Relaxed surfaces of SiC (P3m1)

Miller indices refer to the conventional cell with roughly a = 3.1 Å, c = 47.8 Å. A slab's termination, or an adsorbate's site, needn't be the most stable one. Unless it was free, the lattice is the bulk crystal's, which may come from another functional.

A (10-10) slab (76 C and 76 Si atoms), relaxed in r2SCAN with the first 76 atoms held:
152
Lattice="3.078 0 0 0 47.8501 0 0 0 25.2712" pbc="T T F"
Si 1.539 7.543 10.414
C 1.539 9.437 10.414
Si 1.539 17.614 10.414
C 1.539 19.503 10.414
Si 1.539 22.652 10.414
C 1.539 24.54 10.414
Si 1.539 27.69 10.414
C 1.539 29.579 10.414
Si 1.539 37.763 10.414
C 1.539 39.657 10.414
Si 1.539 45.317 10.414
C 1.539 47.211 10.414
C 0 1.873 11.303
Si 0 5.023 11.303
C 0 6.911 11.303
Si 0 10.061 11.303
C 0 11.949 11.303
Si 0 15.099 11.303
C 0 16.988 11.303
Si 0 25.171 11.303
C 0 27.066 11.303
Si 0 32.725 11.303
C 0 34.619 11.303
Si 0 42.797 11.303
C 0 44.686 11.303
Si 0 47.835 11.303
Si 1.539 2.505 12.191
C 1.539 4.399 12.191
Si 1.539 12.581 12.191
C 1.539 14.475 12.191
Si 1.539 20.134 12.191
C 1.539 22.028 12.191
Si 1.539 30.205 12.191
C 1.539 32.094 12.191
Si 1.539 35.243 12.191
C 1.539 37.131 12.191
Si 1.539 40.282 12.191
C 1.539 42.171 12.191
Si 0 7.543 13.08
C 0 9.437 13.08
Si 0 17.614 13.08
C 0 19.503 13.08
Si 0 22.652 13.08
C 0 24.54 13.08
Si 0 27.69 13.08
C 0 29.579 13.08
Si 0 37.763 13.08
C 0 39.657 13.08
Si 0 45.317 13.08
C 0 47.211 13.08
C 1.539 1.873 13.968
Si 1.539 5.023 13.968
C 1.539 6.911 13.968
Si 1.539 10.061 13.968
C 1.539 11.949 13.968
Si 1.539 15.099 13.968
C 1.539 16.988 13.968
Si 1.539 25.171 13.968
C 1.539 27.066 13.968
Si 1.539 32.725 13.968
C 1.539 34.619 13.968
Si 1.539 42.797 13.968
C 1.539 44.686 13.968
Si 1.539 47.835 13.968
Si 0 2.505 14.857
C 0 4.399 14.857
Si 0 12.581 14.857
C 0 14.475 14.857
Si 0 20.134 14.857
C 0 22.028 14.857
Si 0 30.205 14.857
C 0 32.094 14.857
Si 0 35.243 14.857
C 0 37.131 14.857
Si 0 40.282 14.857
C 0 42.171 14.857
C 1.539 21.919 7.016
Si 1.539 20.213 7.077
C 0 19.385 7.687
Si 0 22.68 7.655
Si 0 17.552 7.839
C 0 24.477 7.826
C 0 29.531 7.756
Si 0 7.633 7.938
C 0 9.348 7.89
Si 0 45.443 7.945
C 0 47.153 7.891
Si 0 27.798 8.006
Si 1.539 0.063 8.538
C 1.539 6.767 8.5
Si 1.539 10.111 8.533
C 1.539 44.596 8.545
C 1.539 16.856 8.568
Si 1.539 25.092 8.552
C 1.539 26.992 8.59
C 1.539 1.901 8.69
C 1.539 11.954 8.693
Si 1.539 14.971 8.74
C 1.539 34.604 8.746
Si 1.539 42.762 8.74
Si 1.539 4.922 8.753
Si 1.539 32.883 8.866
Si 0 35.318 9.413
C 0 42.059 9.43
Si 0 2.448 9.474
C 0 4.353 9.531
Si 0 12.518 9.47
C 0 14.417 9.541
C 0 22.019 9.548
Si 0 30.182 9.463
C 0 32.062 9.48
Si 0 20.174 9.555
C 0 37.183 9.636
Si 0 40.14 9.571
C 1.539 19.576 15.646
C 1.539 9.387 15.74
Si 1.539 22.551 15.659
Si 1.539 37.793 15.717
C 1.539 39.648 15.729
C 1.539 47.171 15.732
Si 1.539 7.479 15.804
Si 1.539 27.699 15.805
C 1.539 29.577 15.755
Si 1.539 45.27 15.798
Si 1.539 17.725 15.858
C 1.539 24.403 15.895
Si 0 9.961 16.518
C 0 16.968 16.491
Si 0 25.263 16.453
C 0 26.98 16.49
Si 0 47.729 16.522
C 0 6.923 16.583
C 0 34.582 16.632
C 0 44.727 16.575
Si 0 5.08 16.74
Si 0 15.149 16.703
Si 0 32.668 16.677
C 0 1.73 16.768
C 0 11.808 16.768
Si 0 42.881 16.757
Si 1.539 2.597 17.331
Si 1.539 12.678 17.331
C 1.539 4.312 17.379
C 1.539 14.394 17.362
C 1.539 32.124 17.447
Si 1.539 35.175 17.385
C 1.539 42.129 17.383
Si 1.539 30.285 17.559
Si 1.539 40.319 17.593
C 1.539 37.002 17.653
Si 0 37.863 18.214
C 0 39.575 18.255

A (0001) slab (19 C and 19 Si atoms), relaxed in r2SCAN with the first 30 atoms held:
38
Lattice="3.078 0 0 -1.539 2.6657 0 0 0 59.6758" pbc="T T F"
C 0 1.777 11.898
Si 0 0 12.522
C 0 0 14.41
Si 1.539 0.889 15.042
C 1.539 0.889 16.936
Si 0 0 17.56
C 0 0 19.448
Si 0 1.777 20.08
C 0 1.777 21.974
Si 0 0 22.598
C 0 0 24.487
Si 1.539 0.889 25.113
C 1.539 0.889 27.002
Si 0 1.777 27.633
C 0 1.777 29.527
Si 1.539 0.889 30.151
C 1.539 0.889 32.039
Si 0 0 32.67
C 0 0 34.565
Si 1.539 0.889 35.189
C 1.539 0.889 37.078
Si 0 1.777 37.704
C 0 1.777 39.593
Si 0 0 40.224
C 0 0 42.118
Si 0 1.777 42.742
C 0 1.777 44.63
Si 1.539 0.889 45.262
C 1.539 0.889 47.156
Si 0 1.777 47.781
C 1.539 0.889 7.043
Si 0 0 7.409
C 0 0 9.398
Si 0 1.777 9.991
C 0 1.777 49.677
Si 0 0 50.296
C 0 0 52.212
Si 1.539 0.889 52.739

A (01-12) slab (76 C and 76 Si atoms), relaxed in r2SCAN with the first 61 atoms held:
152
Lattice="3.078 0 0 0 48.1461 0 0 0 24.3633" pbc="T T F"
C 0 11.876 10.276
Si 1.539 20.108 10.253
Si 0 27.717 10.299
C 1.539 34.701 10.415
Si 0 9.999 10.485
C 0 42.305 10.462
C 0 24.586 10.648
Si 1.539 32.819 10.625
Si 0 40.428 10.671
C 0 6.869 10.834
C 1.539 47.413 10.787
C 1.539 14.484 10.879
Si 0 22.71 10.857
Si 0 4.993 11.043
C 0 37.297 11.02
Si 1.539 45.53 10.996
Si 1.539 12.602 11.089
C 0 19.58 11.206
Si 0 35.42 11.229
C 1.539 27.194 11.251
C 0 1.862 11.392
Si 0 17.703 11.415
Si 1.539 25.312 11.461
C 0 32.29 11.578
C 1.539 39.905 11.623
Si 0 48.132 11.601
Si 0 30.413 11.787
Si 1.539 38.023 11.833
C 0 45.001 11.949
C 1.539 4.47 11.995
Si 1.539 2.588 12.205
Si 0 43.124 12.159
C 0 9.576 12.32
C 1.539 17.179 12.367
Si 0 7.693 12.53
Si 1.539 15.302 12.576
C 0 22.286 12.692
C 1.539 29.889 12.739
C 1.539 12.171 12.925
Si 0 20.404 12.902
Si 1.539 28.012 12.948
Si 1.539 10.295 13.134
C 0 34.997 13.064
C 1.539 42.6 13.111
C 1.539 24.881 13.297
Si 0 33.114 13.274
Si 1.539 40.723 13.32
C 0 47.708 13.436
C 1.539 7.164 13.483
C 0 14.779 13.529
Si 1.539 23.005 13.506
Si 0 45.825 13.646
Si 1.539 5.288 13.692
Si 0 12.897 13.738
C 1.539 37.592 13.669
C 1.539 19.875 13.855
C 0 27.49 13.901
Si 1.539 35.715 13.878
C 1.539 2.157 14.041
Si 1.539 17.998 14.064
Si 0 25.607 14.11
Si 0 42.962 7.033
C 1.539 16.528 7.085
C 0 8.861 7.191
Si 0 7.167 7.428
C 1.539 29.254 7.449
Si 1.539 14.834 7.528
C 0 21.617 7.511
Si 1.539 9.691 7.736
C 1.539 11.504 7.717
C 1.539 42.057 7.747
Si 0 19.928 7.817
Si 1.539 27.561 7.891
C 0 34.385 7.884
C 1.539 6.383 8.089
Si 1.539 22.394 8.088
C 1.539 24.219 8.126
C 0 14.101 8.201
Si 0 32.691 8.187
Si 1.539 40.245 8.176
C 0 47.005 8.255
Si 0 12.206 8.364
C 1.539 37.033 8.444
Si 0 45.24 8.402
Si 1.539 4.58 8.531
C 1.539 19.212 8.533
Si 1.539 35.177 8.458
C 0 26.819 8.557
Si 1.539 17.354 8.714
C 1.539 1.556 8.791
Si 0 24.931 8.753
Si 1.539 47.842 8.801
C 1.539 31.95 8.892
C 0 39.626 8.945
Si 1.539 30.085 9.076
Si 0 37.697 9.111
C 1.539 44.653 9.308
C 0 4.101 9.371
Si 0 2.2 9.5
Si 1.539 42.825 9.536
C 1.539 9.266 9.691
C 0 16.873 9.72
Si 1.539 7.42 9.897
Si 0 15.013 9.944
C 1.539 21.986 10.069
C 0 29.59 10.083
Si 1.539 0.253 14.215
C 1.539 32.607 14.219
C 0 40.287 14.312
Si 1.539 30.725 14.46
Si 0 38.386 14.462
C 1.539 45.3 14.478
C 0 4.754 14.638
Si 1.539 43.469 14.738
Si 0 2.903 14.821
C 1.539 9.795 14.985
C 0 17.471 15.03
Si 1.539 7.897 15.26
Si 0 15.61 15.283
C 1.539 22.543 15.341
C 0 30.196 15.416
Si 1.539 20.652 15.596
Si 0 10.467 15.678
C 0 12.326 15.719
Si 0 28.328 15.657
C 1.539 35.319 15.728
C 0 43.233 15.815
C 1.539 14.956 16.037
Si 1.539 33.41 15.972
C 0 7.41 16.098
Si 0 23.195 16.054
C 0 25.053 16.102
Si 0 41.25 16.137
Si 1.539 13.245 16.19
Si 1.539 45.597 16.322
C 1.539 47.63 16.313
Si 0 5.594 16.441
C 0 20.194 16.424
C 1.539 27.684 16.415
Si 0 36.002 16.437
C 0 37.89 16.466
Si 1.539 25.972 16.565
C 0 2.219 16.747
Si 0 18.377 16.748
C 0 44.604 16.683
Si 0 0.35 16.772
C 0 32.933 16.787
C 1.539 40.562 16.85
Si 1.539 38.831 16.91
C 1.539 4.855 17.136
Si 0 31.118 17.124
Si 1.539 3.139 17.257
